Relaxed surfaces of TaNb3HfTiN4O8 (P21)

Miller indices refer to the conventional cell with roughly a = 14.9 Å, b = 5.0 Å, c = 5.2 Å, beta = 99.8°. A slab's termination, or an adsorbate's site, needn't be the most stable one. Unless it was free, the lattice is the bulk crystal's, which may come from another functional.

A (31-1) slab (8 Hf, 32 N, 24 Nb, 64 O, 8 Ta and 8 Ti atoms), relaxed in r2SCAN with the first 61 atoms held:
144
Lattice="7.2305 0 0 2.1289 17.2931 0 0 0 26.6842" pbc="T T F"
N 1.647 5.483 11.121
O 4.78 11.274 11.133
N 7.882 17.005 11.132
Nb 3.7 4.791 11.403
Ti 6.817 10.44 11.424
Nb 2.723 16.31 11.416
O 5.302 3.613 11.661
Ta 6.976 4.949 11.691
O 8.347 9.386 11.671
Hf 2.86 10.665 11.705
O 4.272 15.114 11.698
Nb 5.991 16.484 11.697
Nb 1.921 7.448 11.849
Ti 5.09 13.3 11.812
Nb 6.038 1.679 11.868
O 0.511 3.044 11.89
O 3.611 8.774 11.908
O 6.652 14.555 11.955
Hf 8.358 13.449 12.134
Ta 2.105 1.876 12.155
Nb 5.216 7.635 12.152
N 4.146 1.181 12.434
N 7.267 6.923 12.431
O 3.219 12.696 12.469
N 0.429 0.651 12.627
N 3.534 6.402 12.638
O 6.63 12.159 12.567
O 2.88 3.698 12.972
O 5.984 9.52 12.983
O 9.109 15.265 13.037
O 5.646 16.401 13.647
O 6.634 4.829 13.651
O 2.48 10.688 13.71
N 5.973 2.133 14.004
N 1.856 7.91 14.002
O 4.957 13.641 14.002
N 2.241 1.612 14.206
N 5.365 7.384 14.195
O 8.499 13.175 14.207
Nb 4.313 0.918 14.489
Nb 7.419 6.691 14.476
Ti 3.306 12.341 14.498
O 1.791 5.514 14.735
O 4.835 11.287 14.745
Nb 0.35 1.092 14.77
Ta 3.465 6.849 14.765
Hf 6.578 12.565 14.778
O 7.991 17.015 14.772
Nb 2.527 3.579 14.942
Nb 5.64 9.349 14.922
Ti 8.808 15.201 14.885
O 4.229 4.945 14.963
O 7.33 10.675 14.981
O 3.14 16.456 15.029
Ta 5.823 3.777 15.229
Nb 1.704 9.536 15.226
Hf 4.847 15.35 15.208
N 0.634 3.082 15.508
N 3.756 8.824 15.504
O 6.938 14.596 15.543
O 3.118 14.059 15.641
O 2.289 7.056 7.541
O 5.452 12.804 7.522
O 6.412 1.172 7.58
N 5.205 3.715 7.937
N 1.614 4.003 7.882
O 4.782 9.794 7.905
N 4.204 15.279 7.947
N 7.878 15.517 7.862
O 8.29 9.688 7.999
O 1.713 1.616 8.32
Nb 7.043 2.822 8.324
Ti 3.047 8.384 8.39
Nb 6.111 14.365 8.351
O 7.099 6.814 8.505
O 4.727 7.395 8.459
O 2.915 12.625 8.534
O 7.849 13.14 8.549
O 4.026 1.137 8.639
Ta 3.245 3.039 8.623
Hf 6.408 8.821 8.62
Nb 2.235 14.588 8.606
Nb 5.431 5.524 8.884
Ti 8.57 11.358 8.921
Hf 4.649 11.577 8.946
Nb 4.44 17.055 8.878
Nb 1.502 5.673 8.972
Ta 7.793 17.235 8.985
N 3.516 5.028 9.364
N 2.524 16.574 9.389
O 6.684 10.825 9.475
N 7.048 4.516 9.604
O 2.911 10.344 9.564
N 6.08 16.074 9.586
O 6.47 1.831 9.924
O 2.277 7.634 9.915
O 5.399 13.39 9.965
O 2.937 2.896 10.528
O 1.982 14.437 10.531
O 6.046 8.729 10.594
N 2.236 0.231 10.924
N 5.355 6.001 10.914
O 8.463 11.747 10.908
N 4.169 2.557 15.716
N 7.267 8.306 15.716
O 6.584 5.643 16.079
O 2.45 11.458 16.098
O 5.599 17.184 16.133
O 7.121 1.008 16.68
O 3.033 6.692 16.683
O 6.102 12.522 16.764
N 2.466 4.033 17.046
N 5.562 9.811 17.027
O 8.725 15.578 17
N 1.859 9.311 17.247
N 5.969 3.55 17.262
O 4.982 15.042 17.259
Nb 0.721 2.82 17.717
Nb 3.831 8.602 17.695
Ta 7.195 8.763 17.736
Hf 3.048 14.491 17.744
Nb 4.065 3.007 17.772
Ti 6.861 14.173 17.812
O 2.416 1.645 17.948
Ti 5.334 17.097 17.944
Nb 6.274 5.481 18.028
O 5.544 7.442 17.986
Nb 2.142 11.269 18.012
O 8.57 13.203 18.032
O 4.693 1.144 18.33
Ta 2.456 5.691 18.267
O 7.87 6.968 18.255
Nb 5.528 11.4 18.275
O 3.714 12.629 18.28
Hf 8.642 17.278 18.259
O 6.832 16.023 18.627
N 4.267 4.809 18.737
N 7.375 10.578 18.723
O 3.319 16.359 18.665
N 0.653 4.603 18.757
N 3.747 10.284 18.77
O 3.145 7.388 19.038
O 7.289 1.715 19.085
O 6.179 13.191 19.106

A (100) slab (2 Hf, 8 N, 6 Nb, 16 O, 2 Ta and 2 Ti atoms), relaxed in r2SCAN:
36
Lattice="5.0389 0 0 0 5.1855 0 0 0 29.1165" pbc="T T F"
O 1.382 0.746 7.566
O 1.112 3.344 7.561
Nb 2.142 2.241 8.685
Ta 0.357 4.821 8.713
N 3.801 0.82 9.299
N 3.757 3.415 9.269
N 1.227 0.948 10.045
N 1.287 3.541 10.052
Nb 4.746 2.15 10.66
Nb 2.791 4.767 10.666
O 3.427 1.307 11.815
O 4.153 3.878 11.752
O 0.911 2.159 12.444
O 1.739 4.831 12.472
Ti 2.221 1.315 13.452
Hf 0.235 3.913 13.49
O 3.716 2.491 14.293
O 3.805 5.172 14.293
O 1.196 0.189 14.824
O 1.286 2.693 14.824
Hf 2.754 3.952 15.627
Ti 4.74 1.365 15.665
O 4.259 3.034 16.644
O 3.431 0.521 16.673
O 0.907 1.372 17.301
O 1.634 3.987 17.364
Nb 2.227 0.529 18.456
Nb 0.272 3.098 18.45
N 3.746 1.732 19.072
N 3.806 4.324 19.064
N 1.281 1.859 19.818
N 1.237 4.45 19.847
Nb 4.661 0.438 20.432
Ta 2.877 3.044 20.404
O 3.901 1.933 21.551
O 3.632 4.521 21.555

A (311) slab (8 Hf, 32 N, 24 Nb, 64 O, 8 Ta and 8 Ti atoms), relaxed in r2SCAN with the first 60 atoms held:
144
Lattice="7.2305 0 0 1.5071 19.3594 0 0 0 25.528" pbc="T T F"
O 4.595 9.529 10.741
O 1.671 3.025 10.797
O 7.491 15.989 10.799
O 6.731 0.435 10.922
N 2.348 6.925 10.925
N 5.263 13.375 10.903
Nb 4.241 7.616 11.226
Nb 7.147 14.089 11.225
Ti 8.325 17.754 11.201
Ti 1.371 1.245 11.298
Nb 2.516 4.888 11.299
Nb 5.414 11.356 11.304
Hf 4.639 0.983 11.538
Ta 7.538 7.403 11.502
Ta 1.46 11.129 11.542
Nb 3.211 13.857 11.496
Hf 4.367 17.555 11.5
Nb 5.784 4.673 11.55
N 0.444 5.369 11.874
N 3.361 11.835 11.878
O 6.287 18.285 11.907
O 1.118 9.226 12.025
O 5.439 2.789 12.064
O 3.987 15.651 12.132
N 4.175 5.719 12.309
N 7.082 12.178 12.32
O 2.745 18.621 12.289
O 2.933 1.49 12.537
O 5.944 8.011 12.534
O 1.607 14.437 12.506
O 0.553 1.905 12.991
O 3.505 8.402 13.006
O 6.342 14.848 13.017
N 2.351 4.231 13.224
N 5.249 10.67 13.215
O 8.137 17.187 13.186
O 5.39 0.676 13.542
O 1.083 7.179 13.486
O 3.98 13.639 13.544
N 1.751 11.026 13.648
N 6.067 4.576 13.67
O 4.727 17.444 13.667
Ti 4.813 15.404 13.946
Nb 6.235 2.538 14.045
Nb 0.73 5.266 13.972
Nb 1.903 9.006 14.049
Nb 3.635 11.74 13.971
Ti 6.597 18.255 14.043
Ta 4.026 5.053 14.248
Nb 6.93 11.507 14.242
Hf 8.086 15.205 14.245
Nb 2.272 2.323 14.296
Ta 5.179 8.78 14.288
Hf 2.635 17.993 14.283
N 4.163 3.019 14.62
N 7.08 9.485 14.623
O 2.775 15.935 14.652
O 1.928 0.44 14.81
O 4.837 6.876 14.77
O 7.706 13.302 14.878
O 7.655 6.739 7.545
O 3.307 13.188 7.548
O 4.594 0.213 7.588
N 5.109 15.52 7.745
O 6.534 2.603 7.8
N 2.232 9.115 7.761
O 8.068 11.856 7.932
O 2.905 2.546 8.021
O 5.245 5.368 7.958
N 5.892 9.232 8.045
N 1.571 15.686 8.044
O 3.658 18.301 7.96
Ti 3.17 0.746 8.503
Nb 6.104 7.292 8.529
Nb 7.852 10.102 8.484
Nb 1.759 13.74 8.532
Nb 3.483 16.545 8.485
Ti 5.128 3.759 8.635
Hf 6.27 0.608 8.757
Hf 1.075 3.236 8.783
Nb 1.956 7.155 8.802
Ta 3.907 9.668 8.775
Ta 4.842 13.587 8.799
Nb 6.765 16.094 8.752
O 1.857 5.136 9.113
N 3.954 7.684 9.106
O 4.701 11.587 9.105
N 6.847 14.142 9.103
O 1.028 1.193 9.163
O 7.58 17.984 9.26
O 4.781 1.639 9.596
N 7.707 8.13 9.617
N 3.374 14.581 9.625
O 6.572 3.956 9.829
O 2.262 10.398 9.833
O 5.153 16.845 9.782
O 4.096 4.245 10.248
O 7.031 10.751 10.27
O 2.631 17.185 10.291
O 2.927 0.19 10.446
N 5.88 6.623 10.471
N 1.542 13.061 10.46
N 0.65 3.333 15.053
N 3.548 9.775 15.071
O 6.449 16.221 15.074
O 2.422 5.657 15.256
O 5.323 12.066 15.27
O 8.144 18.486 15.273
O 7.219 6.003 15.697
O 2.85 12.47 15.676
O 5.767 18.871 15.693
N 6.062 1.831 15.92
N 1.712 8.25 15.915
O 4.582 14.818 15.861
O 4.73 4.821 16.326
N 2.568 2.292 16.433
N 5.503 8.675 16.391
O 3.305 17.713 16.367
O 7.677 11.264 16.472
O 1.237 15.131 16.509
Nb 4.584 2.835 16.716
Ti 1.291 13.029 16.69
Ti 3.168 15.876 16.698
Nb 2.587 0.338 16.809
Nb 5.53 6.766 16.805
Nb 7.495 9.241 16.752
Ta 0.446 2.693 17.002
Ta 1.582 6.299 17.01
Nb 3.35 9.122 17.044
Hf 6.238 15.601 17.048
Nb 7.346 19.182 17.021
Hf 4.458 12.652 17.051
N 0.65 0.734 17.49
N 3.539 7.145 17.501
O 6.347 13.643 17.494
O 1.353 4.517 17.582
O 4.268 10.793 17.65
O 7.127 17.465 17.68
N 4.281 0.853 17.766
N 7.208 7.277 17.79
O 2.684 13.429 17.837
O 6.109 3.254 17.968
O 1.773 9.593 18.025
O 4.455 15.978 17.972

A (101) slab (6 Hf, 24 N, 18 Nb, 48 O, 6 Ta and 6 Ti atoms), relaxed in r2SCAN with the first 43 atoms held:
108
Lattice="5.0389 0 0 0 16.598 0 0 0 29.073" pbc="T T F"
N 3.805 7.985 12.03
Ta 0.229 3.345 12.135
O 3.456 10.82 12.095
O 1.619 4.753 12.383
N 1.235 7.558 12.431
Ti 4.768 12.126 12.379
O 3.725 13.865 12.749
O 4.15 0.154 12.807
Nb 2.272 9.289 12.927
Nb 2.751 1.533 13.077
O 0.914 10.712 13.131
O 1.286 13.506 13.156
N 3.798 3.243 13.566
O 3.394 6.065 13.588
Hf 0.224 15.248 13.631
Nb 4.797 7.477 13.832
N 1.223 2.837 13.947
O 1.721 16.594 13.971
N 3.742 9.178 14.338
O 4.24 12.019 14.314
Nb 2.277 4.538 14.452
O 0.874 5.949 14.697
N 1.278 8.772 14.719
Hf 2.743 13.365 14.654
O 3.806 15.107 15.129
O 3.433 1.303 15.154
Nb 0.232 10.482 15.208
Nb 4.792 2.725 15.358
O 1.63 11.861 15.478
O 1.206 14.748 15.536
N 3.754 4.457 15.854
O 4.138 7.261 15.902
Ti 2.249 16.486 15.906
O 0.936 1.195 16.19
Ta 2.749 8.669 16.15
N 1.285 4.029 16.255
N 3.805 10.388 16.625
Ta 0.229 5.748 16.73
O 3.456 13.223 16.69
O 1.619 7.156 16.978
N 1.235 9.961 17.026
Ti 4.768 14.529 16.974
O 3.725 16.268 17.344
O 3.347 8.446 7.415
N 1.063 5.655 7.732
O 4.019 14.413 7.974
Ti 4.461 9.728 8.118
O 3.602 11.393 8.199
Nb 2.163 7.068 8.382
O 0.854 8.471 8.598
O 0.989 11.236 8.591
O 3.598 3.659 8.827
Nb 2.949 15.776 8.841
N 3.974 0.78 8.97
Hf 5.009 12.957 8.994
Nb 4.986 5 9.167
N 1.472 0.542 9.329
O 1.569 14.246 9.376
N 3.764 6.637 9.621
Nb 2.562 2.197 9.785
O 3.91 9.495 9.819
O 1.073 3.605 10.014
Hf 2.492 11.049 9.97
N 1.295 6.436 10.17
O 3.656 12.733 10.487
O 3.608 15.401 10.571
Nb 5.037 0.422 10.667
Nb 0.207 8.058 10.651
O 1.47 9.532 10.916
O 1.092 12.406 10.955
N 3.863 2.059 11.243
O 4.182 4.837 11.325
Ti 2.197 14.031 11.34
Ta 2.789 6.222 11.532
N 1.375 1.696 11.622
O 1.044 15.45 11.615
O 4.078 2.514 17.399
Nb 2.215 11.743 17.542
Nb 2.776 3.947 17.642
O 0.873 13.168 17.726
O 1.201 15.869 17.815
N 3.886 5.561 18.188
O 3.529 8.4 18.162
Hf 0.028 0.977 18.339
Nb 4.804 9.902 18.392
O 1.545 2.494 18.467
N 1.319 5.256 18.543
N 3.693 11.504 18.877
O 3.998 14.377 19.003
Nb 2.538 6.83 19.134
O 1.127 8.417 19.233
N 1.218 11.293 19.43
Hf 2.446 15.697 19.371
O 3.576 0.809 19.738
O 3.527 3.631 19.795
Nb 0.006 12.958 19.903
Nb 5.033 5.037 19.996
O 1.157 0.642 20.104
Ti 2.143 2.308 20.166
O 1.381 14.227 20.341
O 4.154 9.507 20.443
N 4.09 6.728 20.473
Ta 2.826 10.876 20.663
O 0.995 3.562 20.903
N 1.56 6.47 20.863
Ta 0.553 8.067 20.98
N 3.915 12.318 21.313
O 1.674 9.548 21.674
